Relaxed structures from a DFT study of these cases:
- the reaction Zr* + 4 F* + 2 Hhfac(g) → Zr vacancy + ZrF2(hfac)2(g) + 2 HF(g) at a top Zr atom (originally bonded to 6 F) on β-ZrF4(100)
- the reaction Zr(hfac)* + F* + Hhfac(g) → Zr(hfac)2* + HF(g) at a top Zr atom (originally bonded to 6 F) on β-ZrF4(100)
- the etch reaction ZrF4(s) + 2 Hhfac(g) → ZrF2(hfac)2(g) + 2 HF(g) of bulk ZrF4 (C2/c)
- the reaction Zr* + 4 F* → Zr vacancy + ZrF4(g) at a top Zr atom (originally bonded to 6 F) on β-ZrF4(100)
- a top Zr atom (originally bonded to 6 F) carrying 2 hfac (the surface has 2 F fewer) on β-ZrF4(100)
- a top Zr atom (originally bonded to 6 F) carrying 1 hfac (the surface has 1 F fewer) on β-ZrF4(100)
- the reaction Zr(hfac)2* + 2 F* → Zr vacancy + ZrF2(hfac)2(g) at a top Zr atom (originally bonded to 6 F) on β-ZrF4(100)

They can include metastable forms and reference structures, such as a clean host or a free molecule. Learned potentials proposed many of the starting structures, and made any amorphous part.

A slab (C10F138H2O4Zr32), relaxed in r2SCAN+rVV10 with the first 54 atoms held:
186
Lattice="12.5928 0 0 3.1541 12.1914 0 0 0 32.5" pbc="T T F"
F 8.293 0.229 6.013
F 3.203 1.425 6
F 3.574 6.325 6.014
F 11.076 7.521 6
F 10.513 4.226 6.604
F 6.764 6.041 6.618
F 5.794 10.322 6.604
F 14.638 12.137 6.618
F 1.495 4.386 6.896
F 9.369 10.482 6.896
F 5.878 0.895 7.079
F 13.751 6.991 7.079
F 4.005 3.724 7.285
F 11.879 9.819 7.285
Zr 4.113 1.719 7.613
Zr 2.83 5.574 7.57
Zr 11.987 7.815 7.613
Zr 10.704 11.67 7.57
F 10.845 2.102 8.087
F 6.126 8.197 8.088
F 8.74 5.354 8.188
F 4.021 11.45 8.188
F 11.486 5.972 8.32
F 6.767 12.068 8.32
F 4.787 5.819 8.4
F 12.66 11.915 8.4
Zr 11.532 0.152 8.48
Zr 10.416 4.125 8.471
Zr 6.812 6.248 8.48
Zr 5.697 10.221 8.471
F 7.436 0.999 9.049
F 2.662 2.151 9
F 2.717 7.094 9.049
F 10.536 8.247 9.001
F 0.376 1.393 9.327
F 5.309 2.244 9.284
F 8.855 3.015 9.265
F 12.305 3.808 9.312
F 6.688 4.335 9.289
F 8.249 7.488 9.327
F 13.182 8.34 9.285
F 4.135 9.111 9.265
F 7.586 9.904 9.312
F 14.561 10.431 9.289
F 2.225 4.56 9.396
F 10.1 10.656 9.396
F 10.72 0.757 10.428
Zr 7.088 2.545 10.386
Zr 1.327 2.974 10.4
F 10.132 5.055 10.414
F 6.001 6.853 10.428
Zr 2.369 8.641 10.386
Zr 9.201 9.069 10.4
F 5.413 11.15 10.414
F 6.214 0.953 11.434
F 14.066 7.055 11.44
F 9.715 7.286 11.442
F 1.83 1.196 11.458
F 8.643 1.647 11.498
F 3.088 3.35 11.501
F 8.033 4.049 11.469
F 13.4 4.644 11.54
F 3.914 7.725 11.491
F 10.975 9.446 11.472
F 13.493 9.579 11.543
F 3.311 10.136 11.481
F 8.669 10.741 11.533
F 12.281 2.459 11.564
F 5.622 3.482 11.553
F 7.571 8.546 11.566
Zr 9.386 5.391 12.339
F 12.215 0.086 12.358
Zr 10.617 1.465 12.367
F 10.297 3.488 12.391
F 7.493 6.185 12.364
Zr 5.878 7.558 12.368
F 5.577 9.579 12.359
Zr 4.664 11.484 12.351
F 5.094 5.685 12.775
F 11.396 5.684 12.779
F 6.663 11.785 12.762
F 12.96 11.795 12.755
F 4.602 1.791 13.125
F 2.7 5.194 13.146
F 10.564 11.282 13.123
Zr 8.675 12.088 13.144
Zr 4.289 3.813 13.178
Zr 13.41 5.989 13.163
F 12.472 7.891 13.18
Zr 12.179 9.917 13.155
F 9.384 6.746 13.942
F 2.177 7.403 13.941
F 1.494 0.641 13.993
F 6.908 1.255 13.96
F 9.314 1.804 13.996
F 13.106 4.04 14.03
F 8.642 4.325 14.045
F 4.587 7.913 13.997
F 10.492 8.948 13.96
F 14.121 9.785 14.034
F 8.342 10.171 14.02
F 11.812 1.825 14.085
F 2.664 2.836 14.069
F 6.225 3.641 14.056
F 7.088 7.97 14.054
F 3.984 10.416 14.062
F 4.831 0.226 15.07
Zr 7.813 2.71 15.099
F 4.17 4.593 15.121
F 12.792 6.285 15.113
Zr 8.855 8.423 15.083
Zr 3.08 8.854 15.139
F 12.034 10.64 15.1
Zr 0.959 2.291 15.18
F 3.395 6.989 16.135
F 10.517 7.586 16.143
F 8.25 0.908 16.188
F 2.64 1.502 16.239
F 6.077 2.213 16.209
F 8.115 6.792 16.158
F 13.896 8.371 16.226
F 9.747 9.971 16.222
F 9.489 3.139 16.255
F 12.119 3.131 16.346
F 1.879 3.885 16.297
F 4.807 9.042 16.338
F 0.274 0.69 16.404
F 7.411 9.206 16.378
F 2.709 10.422 16.42
F 7.33 4.262 16.452
Zr 4.502 1.15 17.036
Zr 3.33 5.143 17.043
Zr 12.364 7.23 17.029
Zr 11.206 11.213 17.042
F 11.402 5.413 17.078
F 5.389 5.806 17.104
F 6.709 11.48 17.126
F 13.248 11.562 17.283
F 9.316 12.125 17.309
F 4.157 3.255 17.391
F 14.065 6.06 17.45
F 11.884 9.269 17.434
Zr 7.293 5.767 17.818
Zr 10.71 3.6 17.928
Zr 6.085 9.664 17.934
F 11.105 1.55 17.953
Zr 15.151 11.828 18.084
F 9.216 5.252 18.154
F 4.503 10.975 18.168
F 7.057 7.705 18.309
F 4.387 1.108 18.907
F 3.569 5.481 18.888
F 12.195 7.169 18.908
F 11.163 11.505 18.891
O 14.817 9.864 19.035
F 12.151 3.914 19.14
O 0.707 0.905 19.204
F 9.413 2.971 19.19
O 4.8 8.576 19.181
F 2.271 3.026 19.356
F 6.742 4.975 19.432
F 7.125 10.186 19.418
O 14.065 12.141 19.926
C 14.668 9.181 20.084
F 12.341 9.716 20.146
C 0.553 1.66 20.211
C 4.324 8.197 20.285
C 1.761 2.556 20.503
C 3.022 8.371 20.711
C 10.985 0.824 20.833
F 6.529 7.527 20.893
C 13.342 9.274 20.877
C 12.047 1.693 21.049
F 2.706 1.832 21.114
F 1.452 3.587 21.286
C 5.258 7.47 21.281
F 8.753 0.235 21.404
F 4.899 6.192 21.41
F 13.009 8.09 21.403
H 2.734 7.898 21.638
C 9.808 0.908 21.825
H 12.008 2.403 21.86
F 13.538 10.122 21.911
F 9.463 2.188 22.016
F 5.166 8.05 22.489
F 10.195 0.416 23.017

A slab (C10F138H2O4Zr32), relaxed in r2SCAN+rVV10 with the first 54 atoms held:
186
Lattice="12.5928 0 0 3.1541 12.1914 0 0 0 32.5" pbc="T T F"
F 8.293 0.229 6.013
F 3.203 1.425 6
F 3.574 6.325 6.014
F 11.076 7.521 6
F 10.513 4.226 6.604
F 6.764 6.041 6.618
F 5.794 10.322 6.604
F 14.638 12.137 6.618
F 1.495 4.386 6.896
F 9.369 10.482 6.896
F 5.878 0.895 7.079
F 13.751 6.991 7.079
F 4.005 3.724 7.285
F 11.879 9.819 7.285
Zr 4.113 1.719 7.613
Zr 2.83 5.574 7.57
Zr 11.987 7.815 7.613
Zr 10.704 11.67 7.57
F 10.845 2.102 8.087
F 6.126 8.197 8.088
F 8.74 5.354 8.188
F 4.021 11.45 8.188
F 11.486 5.972 8.32
F 6.767 12.068 8.32
F 4.787 5.819 8.4
F 12.66 11.915 8.4
Zr 11.532 0.152 8.48
Zr 10.416 4.125 8.471
Zr 6.812 6.248 8.48
Zr 5.697 10.221 8.471
F 7.436 0.999 9.049
F 2.662 2.151 9
F 2.717 7.094 9.049
F 10.536 8.247 9.001
F 0.376 1.393 9.327
F 5.309 2.244 9.284
F 8.855 3.015 9.265
F 12.305 3.808 9.312
F 6.688 4.335 9.289
F 8.249 7.488 9.327
F 13.182 8.34 9.285
F 4.135 9.111 9.265
F 7.586 9.904 9.312
F 14.561 10.431 9.289
F 2.225 4.56 9.396
F 10.1 10.656 9.396
F 10.72 0.757 10.428
Zr 7.088 2.545 10.386
Zr 1.327 2.974 10.4
F 10.132 5.055 10.414
F 6.001 6.853 10.428
Zr 2.369 8.641 10.386
Zr 9.201 9.069 10.4
F 5.413 11.15 10.414
F 6.206 0.955 11.441
F 14.096 7.051 11.443
F 9.712 7.288 11.445
F 1.828 1.192 11.458
F 8.639 1.647 11.495
F 3.086 3.331 11.513
F 8.026 4.058 11.462
F 13.395 4.645 11.538
F 3.925 7.74 11.481
F 10.966 9.433 11.485
F 13.494 9.588 11.539
F 3.311 10.148 11.46
F 8.668 10.744 11.532
F 12.28 2.465 11.562
F 5.619 3.468 11.561
F 7.565 8.554 11.567
Zr 9.384 5.394 12.337
Zr 4.663 11.483 12.349
F 12.216 0.097 12.356
Zr 10.615 1.467 12.367
F 10.287 3.487 12.383
F 7.497 6.199 12.372
Zr 5.878 7.561 12.374
F 5.577 9.588 12.39
F 5.095 5.679 12.748
F 12.964 11.789 12.746
F 11.389 5.668 12.779
F 6.67 11.785 12.783
F 2.698 5.179 13.129
F 12.472 7.879 13.109
Zr 12.18 9.911 13.147
F 10.564 11.265 13.108
F 4.618 1.786 13.177
Zr 4.297 3.816 13.185
Zr 13.406 5.986 13.161
Zr 8.687 12.084 13.154
F 1.503 0.638 13.995
F 6.929 1.252 13.964
F 9.318 1.807 13.987
F 13.126 4.042 14.048
F 8.625 4.351 14.026
F 9.392 6.77 13.956
F 2.166 7.359 13.99
F 4.556 7.889 13.967
F 8.376 10.125 14.007
F 3.881 10.427 14.01
F 11.825 1.843 14.082
F 2.688 2.829 14.106
F 6.227 3.657 14.068
F 7.079 7.962 14.085
F 10.576 8.943 14.072
F 14.06 9.741 14.07
F 4.891 0.154 15.111
Zr 7.828 2.736 15.11
F 4.169 4.649 15.109
F 12.7 6.305 15.081
Zr 8.855 8.411 15.118
F 12.03 10.782 15.083
Zr 0.974 2.282 15.178
Zr 3.082 8.85 15.158
F 4.896 9.233 16.09
F 8.275 0.968 16.207
F 6.077 2.196 16.174
F 9.555 3.215 16.152
F 8.082 6.769 16.205
F 3.481 7.043 16.218
F 13.928 8.293 16.228
F 9.77 10.04 16.212
F 2.633 1.416 16.271
F 1.885 3.859 16.303
F 10.455 7.595 16.25
F 0.225 0.682 16.361
F 12.126 3.115 16.373
F 7.338 4.236 16.515
F 7.469 9.161 16.459
F 15.223 10.383 16.465
Zr 4.538 1.13 17.05
Zr 3.333 5.139 17.048
Zr 12.353 7.213 17.034
Zr 11.264 11.231 16.982
F 11.414 5.382 17.087
F 5.383 5.744 17.232
F 13.28 11.773 17.222
F 4.137 3.216 17.294
F 11.998 9.316 17.283
F 6.887 11.447 17.309
F 14.042 6.032 17.424
F 9.461 12.189 17.413
Zr 10.722 3.556 17.94
Zr 7.309 5.753 17.899
Zr 5.99 9.57 17.913
F 4.512 11.056 17.938
Zr 15.177 11.864 18.085
F 9.213 5.17 18.226
F 11.655 1.698 18.308
F 7.075 7.684 18.458
F 4.583 8.414 18.541
F 9.232 2.608 18.711
F 4.545 1.247 18.923
F 3.439 5.15 18.92
F 12.021 7.257 18.886
O 11.216 11.118 18.981
O 14.897 10.052 19.131
F 11.632 4.167 19.476
F 6.795 4.98 19.534
F 2.081 7.468 19.605
F 6.515 10.121 19.653
O 13.607 12.173 19.729
F 9.331 9.524 19.788
O 0.548 0.148 19.852
C 2.802 9.63 20.219
C 11.005 11.121 20.24
C 2.262 8.264 20.652
C 9.68 10.477 20.664
F 8.723 11.406 20.687
C 9.875 0.136 20.809
C 4.108 11.595 20.787
F 2.968 0.597 20.995
C 3.696 10.291 21.046
F 13.66 8.46 21.244
C 11.802 11.723 21.173
F 11.351 1.916 21.33
F 3.064 7.655 21.524
C 1.981 0.074 21.714
C 10.552 1.016 21.882
H 4.091 9.776 21.906
F 9.767 9.927 21.876
H 11.465 11.775 22.198
F 1.395 1.06 22.406
F 9.646 1.647 22.636
F 5.654 11.396 22.588
F 11.284 0.226 22.696

A slab (C10F138H2O4Zr32), relaxed in r2SCAN+rVV10 with the first 54 atoms held:
186
Lattice="12.5928 0 0 3.1541 12.1914 0 0 0 32.5" pbc="T T F"
F 8.293 0.229 6.013
F 3.203 1.425 6
F 3.574 6.325 6.014
F 11.076 7.521 6
F 10.513 4.226 6.604
F 6.764 6.041 6.618
F 5.794 10.322 6.604
F 14.638 12.137 6.618
F 1.495 4.386 6.896
F 9.369 10.482 6.896
F 5.878 0.895 7.079
F 13.751 6.991 7.079
F 4.005 3.724 7.285
F 11.879 9.819 7.285
Zr 4.113 1.719 7.613
Zr 2.83 5.574 7.57
Zr 11.987 7.815 7.613
Zr 10.704 11.67 7.57
F 10.845 2.102 8.087
F 6.126 8.197 8.088
F 8.74 5.354 8.188
F 4.021 11.45 8.188
F 11.486 5.972 8.32
F 6.767 12.068 8.32
F 4.787 5.819 8.4
F 12.66 11.915 8.4
Zr 11.532 0.152 8.48
Zr 10.416 4.125 8.471
Zr 6.812 6.248 8.48
Zr 5.697 10.221 8.471
F 7.436 0.999 9.049
F 2.662 2.151 9
F 2.717 7.094 9.049
F 10.536 8.247 9.001
F 0.376 1.393 9.327
F 5.309 2.244 9.284
F 8.855 3.015 9.265
F 12.305 3.808 9.312
F 6.688 4.335 9.289
F 8.249 7.488 9.327
F 13.182 8.34 9.285
F 4.135 9.111 9.265
F 7.586 9.904 9.312
F 14.561 10.431 9.289
F 2.225 4.56 9.396
F 10.1 10.656 9.396
F 10.72 0.757 10.428
Zr 7.088 2.545 10.386
Zr 1.327 2.974 10.4
F 10.132 5.055 10.414
F 6.001 6.853 10.428
Zr 2.369 8.641 10.386
Zr 9.201 9.069 10.4
F 5.413 11.15 10.414
F 6.209 0.941 11.417
F 1.831 1.194 11.449
F 8.641 1.644 11.508
F 3.084 3.339 11.51
F 8.033 4.046 11.477
F 13.391 4.652 11.529
F 14.066 7.065 11.452
F 9.719 7.288 11.45
F 3.917 7.727 11.477
F 10.979 9.461 11.463
F 13.489 9.581 11.541
F 3.312 10.14 11.463
F 12.282 2.46 11.562
F 5.628 3.475 11.559
F 7.571 8.547 11.573
F 8.682 10.73 11.551
F 12.213 0.09 12.346
Zr 9.387 5.386 12.342
Zr 4.664 11.487 12.343
Zr 10.616 1.463 12.37
F 10.297 3.485 12.383
F 7.497 6.185 12.366
Zr 5.876 7.559 12.366
F 5.578 9.582 12.371
F 5.098 5.681 12.747
F 11.392 5.677 12.791
F 6.668 11.785 12.766
F 12.956 11.794 12.78
F 4.596 1.791 13.114
F 2.701 5.186 13.112
Zr 8.679 12.098 13.144
Zr 4.297 3.821 13.183
Zr 13.412 5.984 13.164
F 12.465 7.885 13.195
Zr 12.171 9.906 13.153
F 10.563 11.293 13.169
F 6.915 1.318 13.9
F 10.445 8.946 13.908
F 1.511 0.664 13.974
F 9.345 1.82 14.027
F 13.135 4.022 14.007
F 9.371 6.727 13.959
F 2.178 7.366 13.974
F 4.56 7.895 13.96
F 14.112 9.765 14.016
F 8.311 10.177 14.05
F 3.918 10.448 14.011
F 11.828 1.828 14.074
F 2.708 2.844 14.123
F 6.204 3.657 14.09
F 8.67 4.304 14.069
F 7.076 7.944 14.079
F 4.897 0.253 15.081
Zr 7.816 2.706 15.116
F 4.152 4.681 15.106
F 12.787 6.255 15.113
Zr 8.848 8.415 15.081
Zr 3.079 8.864 15.131
F 12.028 10.547 15.123
Zr 0.973 2.291 15.17
F 8.197 0.816 16.086
F 10.563 7.629 16.096
F 4.88 9.251 16.075
F 8.186 6.788 16.237
F 3.448 7.071 16.216
F 13.887 8.356 16.199
F 9.734 9.98 16.224
F 0.248 0.691 16.35
F 2.622 1.458 16.262
F 6.128 2.212 16.262
F 12.079 3.171 16.293
F 1.861 3.883 16.311
F 7.336 4.326 16.39
F 7.436 9.125 16.44
F 15.234 10.4 16.45
F 9.416 2.996 16.45
Zr 3.323 5.159 17.041
F 11.358 5.408 17.017
Zr 12.367 7.235 17.03
Zr 11.196 11.183 17.036
Zr 4.511 1.141 17.051
F 5.38 5.793 17.19
F 6.822 11.461 17.156
F 13.227 11.685 17.205
F 4.14 3.237 17.292
F 14.054 6.071 17.448
F 9.359 12.15 17.391
F 11.939 9.276 17.452
Zr 7.296 5.757 17.852
Zr 6 9.613 17.886
Zr 10.813 3.637 17.953
F 4.512 11.083 17.986
Zr 15.126 11.845 18.045
F 11.468 1.671 18.089
F 9.211 5.117 18.175
F 7.073 7.651 18.468
F 4.619 8.443 18.535
F 4.376 1.184 18.923
F 3.479 5.196 18.909
F 12.005 7.121 18.875
F 11.148 11.311 18.924
O 15.011 10.018 19.136
F 12.186 4.078 19.168
F 6.806 4.752 19.371
O 9.66 2.856 19.482
F 6.73 10.159 19.547
O 13.587 12.172 19.666
O 0.396 0.303 19.786
F 2.094 7.528 19.758
C 2.961 9.682 20.223
C 9.742 0.123 20.682
C 9.375 2.579 20.691
C 2.713 8.236 20.694
F 12.64 9.943 20.739
C 3.952 11.835 20.793
F 9.282 4.932 20.997
F 3.862 7.636 21.015
C 3.724 10.496 21.062
F 2.593 1.111 21.195
C 9.314 1.333 21.269
C 12.518 11.04 21.476
C 9.003 3.771 21.596
C 1.573 0.505 21.797
F 14.54 8.249 21.797
F 7.702 3.75 21.902
H 4.13 10.069 21.967
F 11.274 11.105 21.95
H 8.896 1.275 22.266
F 0.751 1.444 22.29
F 13.356 10.933 22.531
F 9.695 3.719 22.743
F 5.199 11.978 22.82

A slab (C10F138H2O4Zr32), relaxed in r2SCAN+rVV10 with the first 54 atoms held:
186
Lattice="12.5928 0 0 3.1541 12.1914 0 0 0 32.5" pbc="T T F"
F 8.293 0.229 6.013
F 3.203 1.425 6
F 3.574 6.325 6.014
F 11.076 7.521 6
F 10.513 4.226 6.604
F 6.764 6.041 6.618
F 5.794 10.322 6.604
F 14.638 12.137 6.618
F 1.495 4.386 6.896
F 9.369 10.482 6.896
F 5.878 0.895 7.079
F 13.751 6.991 7.079
F 4.005 3.724 7.285
F 11.879 9.819 7.285
Zr 4.113 1.719 7.613
Zr 2.83 5.574 7.57
Zr 11.987 7.815 7.613
Zr 10.704 11.67 7.57
F 10.845 2.102 8.087
F 6.126 8.197 8.088
F 8.74 5.354 8.188
F 4.021 11.45 8.188
F 11.486 5.972 8.32
F 6.767 12.068 8.32
F 4.787 5.819 8.4
F 12.66 11.915 8.4
Zr 11.532 0.152 8.48
Zr 10.416 4.125 8.471
Zr 6.812 6.248 8.48
Zr 5.697 10.221 8.471
F 7.436 0.999 9.049
F 2.662 2.151 9
F 2.717 7.094 9.049
F 10.536 8.247 9.001
F 0.376 1.393 9.327
F 5.309 2.244 9.284
F 8.855 3.015 9.265
F 12.305 3.808 9.312
F 6.688 4.335 9.289
F 8.249 7.488 9.327
F 13.182 8.34 9.285
F 4.135 9.111 9.265
F 7.586 9.904 9.312
F 14.561 10.431 9.289
F 2.225 4.56 9.396
F 10.1 10.656 9.396
F 10.72 0.757 10.428
Zr 7.088 2.545 10.386
Zr 1.327 2.974 10.4
F 10.132 5.055 10.414
F 6.001 6.853 10.428
Zr 2.369 8.641 10.386
Zr 9.201 9.069 10.4
F 5.413 11.15 10.414
F 6.213 0.944 11.425
F 1.834 1.197 11.449
F 8.642 1.644 11.511
F 3.086 3.345 11.506
F 8.034 4.044 11.475
F 13.393 4.656 11.524
F 14.056 7.068 11.45
F 9.72 7.288 11.452
F 3.915 7.723 11.477
F 10.989 9.459 11.45
F 3.315 10.138 11.462
F 12.282 2.461 11.563
F 5.629 3.48 11.556
F 7.572 8.546 11.574
F 13.492 9.576 11.551
F 8.682 10.727 11.556
F 12.214 0.089 12.337
Zr 9.386 5.384 12.343
Zr 4.665 11.488 12.341
Zr 10.615 1.461 12.372
F 10.298 3.484 12.388
F 7.497 6.183 12.358
Zr 5.877 7.559 12.364
F 5.58 9.582 12.372
F 5.103 5.682 12.752
F 11.392 5.679 12.794
F 6.668 11.789 12.762
F 12.957 11.793 12.787
F 4.602 1.792 13.113
F 2.703 5.194 13.118
Zr 8.677 12.097 13.15
Zr 4.301 3.823 13.18
Zr 13.411 5.985 13.162
F 12.453 7.885 13.22
Zr 12.162 9.905 13.152
F 10.564 11.297 13.152
F 6.917 1.299 13.931
F 10.408 8.953 13.868
F 1.51 0.662 13.973
F 9.344 1.817 14.035
F 13.13 4.018 13.981
F 9.362 6.715 13.963
F 2.175 7.385 13.953
F 4.562 7.896 13.956
F 14.099 9.778 14.028
F 3.916 10.446 14.004
F 11.829 1.814 14.073
F 2.703 2.847 14.099
F 6.207 3.642 14.09
F 8.662 4.298 14.065
F 7.079 7.931 14.083
F 8.3 10.188 14.066
F 4.889 0.264 15.084
Zr 7.819 2.704 15.127
F 4.159 4.667 15.106
F 12.825 6.234 15.127
Zr 8.848 8.41 15.081
Zr 3.076 8.863 15.119
F 11.989 10.529 15.124
Zr 0.979 2.308 15.155
F 10.613 7.64 16.032
F 8.22 0.819 16.131
F 4.867 9.244 16.076
F 2.638 1.481 16.24
F 3.436 7.065 16.193
F 13.888 8.371 16.208
F 9.715 9.956 16.247
F 6.139 2.211 16.285
F 12.082 3.19 16.252
F 1.868 3.9 16.29
F 8.246 6.795 16.281
F 0.29 0.714 16.369
F 9.415 3.039 16.445
F 7.328 4.343 16.382
F 7.413 9.111 16.43
F 15.248 10.419 16.424
Zr 3.329 5.164 17.042
F 11.316 5.432 17.025
Zr 12.375 7.234 17.032
Zr 4.505 1.144 17.053
Zr 11.176 11.168 17.053
F 6.803 11.464 17.141
F 5.382 5.816 17.163
F 13.212 11.574 17.217
F 4.142 3.243 17.308
F 9.343 12.138 17.39
F 14.066 6.082 17.462
F 11.908 9.251 17.479
F 11.231 1.607 17.896
Zr 10.834 3.637 17.941
Zr 7.288 5.754 17.86
Zr 5.989 9.616 17.883
F 4.499 11.087 17.995
Zr 15.111 11.86 17.993
F 9.185 5.072 18.243
F 7.05 7.649 18.469
F 4.597 8.467 18.547
F 4.346 1.167 18.924
F 12.428 3.905 18.922
F 3.5 5.227 18.908
F 12.028 7.094 18.882
F 11.14 11.314 18.937
O 14.997 10.08 19.16
F 6.728 4.764 19.361
F 6.737 10.163 19.536
O 9.91 2.963 19.637
O 10.408 0.027 19.68
O 0.351 0.42 19.698
F 2.144 7.608 19.876
C 2.966 9.798 20.25
C 3.909 12.001 20.737
C 9.876 0.214 20.776
C 2.76 8.362 20.774
C 9.791 2.689 20.881
F 12.648 10.05 20.857
F 2.464 1.385 21.11
F 3.93 7.804 21.098
C 3.71 10.667 21.056
C 9.69 1.449 21.452
F 8.566 4.611 21.495
F 10.726 4.75 21.486
C 12.551 11.164 21.571
C 1.482 0.732 21.722
C 9.695 3.941 21.762
F 14.605 8.397 21.89
H 4.123 10.287 21.978
F 11.288 11.311 21.976
F 0.602 1.632 22.195
H 9.43 1.402 22.5
F 13.322 11.029 22.672
F 1.99 0.063 22.76
F 9.717 3.657 23.065
